Relaxed surfaces of MoN4Mg3 (P-6m2)

Miller indices refer to the conventional cell with roughly a = 3.1 Å, c = 9.0 Å. A slab's termination, or an adsorbate's site, needn't be the most stable one. Unless it was free, the lattice is the bulk crystal's, which may come from another functional.

A (10-13) slab (18 Mg, 6 Mo and 24 N atoms), relaxed in r2SCAN with the first 18 atoms held:
48
Lattice="3.0743 0 0 1.5372 12.4272 0 0 0 26.3907" pbc="T T F"
Mo 1.537 6.723 10.942
N 3.074 11.375 11.369
Mg 3.074 9.283 11.931
N 3.074 7.121 12.434
N 1.537 0.36 12.554
Mg 1.537 11.511 12.642
Mg 3.074 1.881 12.672
N 1.537 3.473 12.849
Mo 3.074 5.012 12.982
N 1.537 9.664 13.409
Mg 1.537 7.572 13.971
N 1.537 5.41 14.474
N 1.537 11.076 14.594
Mg 1.537 0.17 14.712
Mg 3.074 9.8 14.681
N 3.074 1.762 14.889
Mo 1.537 3.301 15.021
N 3.074 7.953 15.449
N 1.537 3.17 7.562
N 1.537 4.371 7.571
Mg 3.074 11.767 7.567
N 3.074 9.881 8.211
Mg 3.074 2.007 8.413
N 3.074 0.062 8.498
Mg 3.074 5.602 8.505
N 1.537 6.945 8.827
Mo 3.074 8.386 9.126
Mg 1.537 10.851 9.799
Mg 1.537 0.823 10.387
N 3.074 2.231 10.414
N 1.537 8.808 10.528
Mg 1.537 3.572 10.744
N 3.074 5.217 10.74
Mg 3.074 5.877 16.188
N 3.074 3.706 16.461
N 3.074 9.226 16.593
Mg 1.537 10.819 16.734
N 1.537 0.077 16.808
Mo 3.074 1.679 16.94
Mg 1.537 8.062 17.227
N 1.537 6.06 17.757
Mg 1.537 4.094 17.878
N 1.537 2.103 18.399
Mo 1.537 0.173 18.773
Mg 3.074 6.888 19.106
N 1.537 11.421 19.14
N 1.537 8.325 19.409
Mg 3.074 9.59 19.567

A (11-23) slab (48 Mg, 16 Mo and 64 N atoms), relaxed in r2SCAN:
128
Lattice="5.3248 0 0 0 21.1569 0 0 0 25.6473" pbc="T T F"
Mg 3.845 15.573 7.193
N 1.868 15.209 7.336
N 4.381 4.965 7.415
Mg 1.048 4.576 7.705
Mg 5.17 8.102 7.679
Mg 2.653 18.313 7.662
N 4.52 6.157 7.812
N 1.82 16.37 7.934
Mo 1.943 21.031 7.878
N 1.213 11.33 7.976
N 3.642 0.66 8.116
Mg 5.249 1.879 8.448
N 1.664 2.798 8.357
N 3.494 8.853 8.4
Mg 2.713 12.706 8.404
N 0.928 19.249 8.383
N 4.254 14.154 8.616
Mo 1.948 10.007 8.944
Mg 3.27 4.112 8.985
Mg 2.64 7.102 9.016
Mg 0.804 14.793 9
Mg 0.012 17.504 8.981
Mo 4.5 20.265 8.977
N 4.28 15.672 9.304
N 1.737 5.38 9.473
N 0.831 8.243 9.53
N 0.92 0.279 9.552
N 3.546 11.083 9.56
Mg 0.012 12.098 9.671
N 3.567 18.539 9.672
Mg 2.629 1.568 9.848
N 4.348 2.825 10.17
Mg 0.068 6.335 10.233
Mo 4.418 9.294 10.238
N 1.684 13.397 10.187
Mg 2.669 16.776 10.301
Mo 1.786 19.697 10.285
Mg 0.911 3.646 10.382
Mg 3.53 14.18 10.559
N 4.38 4.436 10.85
N 0.889 10.429 10.768
N 3.592 20.854 10.818
N 3.594 7.487 10.926
N 1.675 14.989 10.891
N 0.901 17.909 10.957
Mg 5.323 0.916 11.341
Mg 2.635 11.583 11.315
Mg 2.649 5.612 11.472
Mo 1.78 8.622 11.508
Mo 4.442 19.059 11.572
N 1.707 2.173 11.703
N 4.364 12.756 11.735
Mg 0.006 16.126 11.663
Mg 0.863 13.506 12.047
Mg 3.56 2.953 12.063
N 3.561 9.753 12.111
N 0.894 6.816 12.208
N 0.904 20.214 12.153
N 3.56 17.26 12.254
N 1.718 3.766 12.39
N 4.371 14.34 12.434
Mg 5.311 10.929 12.627
Mg 2.676 0.285 12.721
Mo 4.454 7.958 12.797
Mo 1.791 18.417 12.85
Mg 0.013 4.933 12.926
Mg 2.649 15.445 13.02
N 1.709 12.035 13.214
N 4.38 1.452 13.258
N 0.898 9.114 13.393
N 3.556 19.558 13.44
N 3.566 6.161 13.494
N 0.899 16.622 13.537
Mg 0.898 2.265 13.584
Mg 3.526 12.869 13.601
N 4.37 3.045 13.944
N 1.701 13.619 13.912
Mg 2.669 10.249 13.984
Mo 1.779 7.316 14.075
Mo 4.442 17.753 14.139
Mg 5.311 20.763 14.175
Mg 2.66 4.301 14.306
Mg 5.297 14.792 14.332
N 3.564 8.466 14.69
N 0.932 18.887 14.721
N 1.718 0.781 14.798
N 0.929 5.521 14.829
N 4.337 11.385 14.756
N 3.551 15.946 14.879
Mg 0.867 12.195 15.089
Mg 3.573 1.572 15.265
Mg 0.006 9.598 15.347
Mo 4.448 6.678 15.363
Mo 1.756 17.081 15.41
Mg 2.73 20.039 15.414
N 1.685 2.393 15.477
N 4.346 12.978 15.46
Mg 5.292 3.65 15.799
N 0.904 7.836 15.976
Mg 2.674 14.276 15.976
N 3.582 4.939 16.096
N 0.884 15.292 16.088
N 3.493 18.132 16.118
N 4.399 20.995 16.174
N 1.617 10.703 16.343
Mg 3.466 11.582 16.647
Mg 5.302 19.273 16.631
Mg 0.607 1.106 16.663
Mo 1.838 6.11 16.671
Mg 2.675 8.871 16.666
Mo 4.61 16.368 16.704
N 1.592 12.221 17.031
Mg 2.586 3.338 17.199
Mg 0.05 13.668 17.244
N 0.831 17.522 17.248
N 4.327 2.42 17.29
N 3.591 7.125 17.265
N 0.98 4.557 17.531
N 4.483 10.005 17.713
N 3.876 15.044 17.671
Mo 4.606 5.344 17.769
N 1.857 20.218 17.836
Mg 3.711 0.641 17.942
Mg 5.315 8.062 17.985
Mg 2.508 18.273 17.968
N 1.718 0.253 18.232
N 4.531 11.166 18.311
Mg 1.183 10.802 18.454

A (10-14) slab (18 Mg, 6 Mo and 24 N atoms), relaxed in r2SCAN with the first 18 atoms held:
48
Lattice="3.0743 0 0 0 14.2848 0 0 0 25.1605" pbc="T T F"
Mg 1.537 2.629 10.773
N 1.537 12.211 10.839
Mg 1.537 10.061 11.097
N 0 4.18 11.175
N 1.537 7.849 11.285
Mo 1.537 5.683 11.526
Mg 0 12.164 12.118
N 1.537 13.44 12.213
Mg 0 0.644 12.547
N 0 10.227 12.613
N 1.537 2.195 12.95
Mg 0 8.076 12.871
N 0 5.864 13.06
Mo 0 3.699 13.301
Mg 1.537 10.179 13.892
N 0 11.455 13.988
Mg 1.537 12.944 14.322
N 1.537 8.242 14.388
Mg 1.537 12.94 7.114
N 1.537 2.577 7.639
N 1.537 10.986 7.594
N 0 8.172 7.752
N 1.537 3.752 7.851
N 0 13.607 8.087
Mo 1.537 9.298 8.161
Mg 0 1.257 8.268
Mg 0 4.905 8.897
Mg 0 11.791 9.168
N 1.537 6.119 9.49
N 0 9.687 9.681
Mo 0 7.551 9.855
Mg 1.537 14.172 10.116
N 0 1.298 10.288
N 0 0.31 14.596
N 1.537 3.919 14.772
Mg 1.537 6.218 14.791
Mo 1.537 1.857 14.964
Mg 0 8.542 15.954
Mg 0 4.13 16.217
N 0 6.106 16.371
Mo 0 0.106 16.535
N 0 2.065 16.469
Mg 0 11.317 16.491
N 1.537 13.138 16.617
N 1.537 10.05 16.665
Mg 1.537 6.617 17.753
N 0 7.875 18.459
Mg 1.537 9.158 18.466

A (10-12) slab (30 Mg, 10 Mo and 40 N atoms), relaxed in r2SCAN with the first 28 atoms held:
80
Lattice="6.1486 0 0 0 10.9084 0 0 0 26.1983" pbc="T T F"
N 0 3.226 10.996
N 3.074 3.226 10.996
Mg 0 10.576 11.039
Mg 3.074 10.576 11.039
Mg 1.537 1.988 11.32
Mg 4.611 1.988 11.32
N 0 8.546 11.937
N 3.074 8.546 11.937
N 1.537 0.317 12.42
N 4.611 0.317 12.42
Mo 0 6.576 12.87
Mo 3.074 6.576 12.87
N 1.537 5.04 13.027
N 4.611 5.04 13.027
Mg 0 3.443 13.151
Mg 3.074 3.443 13.151
N 1.537 1.927 13.32
N 4.611 1.927 13.32
Mg 1.537 9.276 13.363
Mg 4.611 9.276 13.363
Mg 0 0.689 13.644
Mg 3.074 0.689 13.644
N 1.537 7.246 14.261
N 4.611 7.246 14.261
N 0 9.926 14.743
N 3.074 9.926 14.743
Mo 1.537 5.277 15.193
Mo 4.611 5.277 15.193
N 3.093 10.109 7.22
N 6.113 10.121 7.227
Mg 1.533 0.399 7.529
N 1.434 3.533 7.526
N 4.662 3.391 7.739
Mg 4.596 0.28 8.065
N 1.462 4.548 8.149
N 4.646 4.474 8.386
N 1.536 7.365 8.515
N 4.603 7.506 8.549
Mo 0.097 8.907 8.511
Mo 2.966 8.902 8.511
Mg 3.12 6.033 8.609
Mg 6.089 6.056 8.624
Mg 3.033 2.721 9.036
Mg 0.058 2.676 9.061
N 1.571 1.384 9.219
N 4.608 9.751 9.727
N 1.533 9.583 9.829
Mo 1.535 7.702 10.701
Mo 4.609 7.775 10.686
N 3.087 6.244 10.783
N 6.134 6.246 10.791
Mg 4.614 4.649 10.95
Mg 1.534 4.653 11
N 0.001 3.746 15.297
N 3.073 3.75 15.296
Mg 1.535 2.126 15.516
Mg 4.612 2.084 15.488
N 0.014 0.527 15.663
N 3.058 0.526 15.662
Mg 0.064 7.963 15.714
Mg 3.009 7.962 15.717
Mg 4.61 10.273 16.184
Mg 1.536 10.275 16.321
N 3.105 5.969 16.501
N 6.117 5.976 16.491
N 1.535 8.392 17.229
Mo 3.133 4.066 17.348
Mo 6.063 4.09 17.36
N 4.601 2.46 17.498
N 4.608 8.636 17.518
N 1.546 2.754 17.605
Mg 1.536 6.499 17.763
Mg 4.611 6.64 17.836
Mg 0.054 1.179 18.05
Mg 3.018 1.171 18.055
N 4.607 10.231 18.234
N 4.631 4.747 18.524
Mg 0.203 9.346 18.535
Mg 2.862 9.344 18.537
N 1.533 10.842 18.615

A (10-12) slab (30 Mg, 10 Mo and 40 N atoms), relaxed in r2SCAN with the first 28 atoms held:
80
Lattice="6.1486 0 0 0 10.9084 0 0 0 26.1983" pbc="T T F"
N 0 3.226 10.996
N 3.074 3.226 10.996
Mg 0 10.576 11.039
Mg 3.074 10.576 11.039
Mg 1.537 1.988 11.32
Mg 4.611 1.988 11.32
N 0 8.546 11.937
N 3.074 8.546 11.937
N 1.537 0.317 12.42
N 4.611 0.317 12.42
Mo 0 6.576 12.87
Mo 3.074 6.576 12.87
N 1.537 5.04 13.027
N 4.611 5.04 13.027
Mg 0 3.443 13.151
Mg 3.074 3.443 13.151
N 1.537 1.927 13.32
N 4.611 1.927 13.32
Mg 1.537 9.276 13.363
Mg 4.611 9.276 13.363
Mg 0 0.689 13.644
Mg 3.074 0.689 13.644
N 1.537 7.246 14.261
N 4.611 7.246 14.261
N 0 9.926 14.743
N 3.074 9.926 14.743
Mo 1.537 5.277 15.193
Mo 4.611 5.277 15.193
N 3.099 10.115 7.222
N 6.12 10.118 7.224
Mg 1.536 0.401 7.533
N 1.521 3.528 7.548
N 4.62 3.397 7.731
Mg 4.608 0.28 8.063
N 1.525 4.546 8.173
N 4.617 4.477 8.378
N 1.537 7.366 8.514
N 4.609 7.507 8.55
Mo 0.101 8.906 8.509
Mo 2.971 8.904 8.509
Mg 3.123 6.042 8.615
Mg 6.097 6.047 8.616
Mg 0.051 2.695 9.049
Mg 3.026 2.702 9.045
N 1.543 1.38 9.228
N 4.611 9.75 9.726
N 1.536 9.583 9.827
Mo 1.536 7.703 10.7
Mo 4.611 7.776 10.685
N 3.088 6.247 10.788
N 6.134 6.247 10.789
Mg 4.612 4.649 10.95
Mg 1.536 4.652 10.996
N 0 3.744 15.298
N 3.072 3.754 15.295
Mg 1.532 2.125 15.512
Mg 4.611 2.085 15.485
N 0.011 0.543 15.669
N 3.058 0.541 15.667
Mg 0.06 7.965 15.718
Mg 3.011 7.963 15.723
Mg 4.608 10.277 16.172
Mg 1.534 10.276 16.304
N 3.104 5.963 16.506
N 6.118 5.977 16.486
N 1.532 8.391 17.23
Mo 3.11 4.043 17.342
Mo 6.043 4.098 17.371
N 4.59 2.469 17.497
N 4.604 8.633 17.508
N 1.557 2.761 17.617
Mg 1.536 6.497 17.766
Mg 4.609 6.639 17.838
Mg 0.045 1.169 18.03
Mg 3.027 1.152 18.041
N 4.603 10.241 18.228
N 4.66 4.75 18.532
Mg 0.196 9.347 18.524
Mg 2.863 9.344 18.527
N 1.528 10.841 18.598
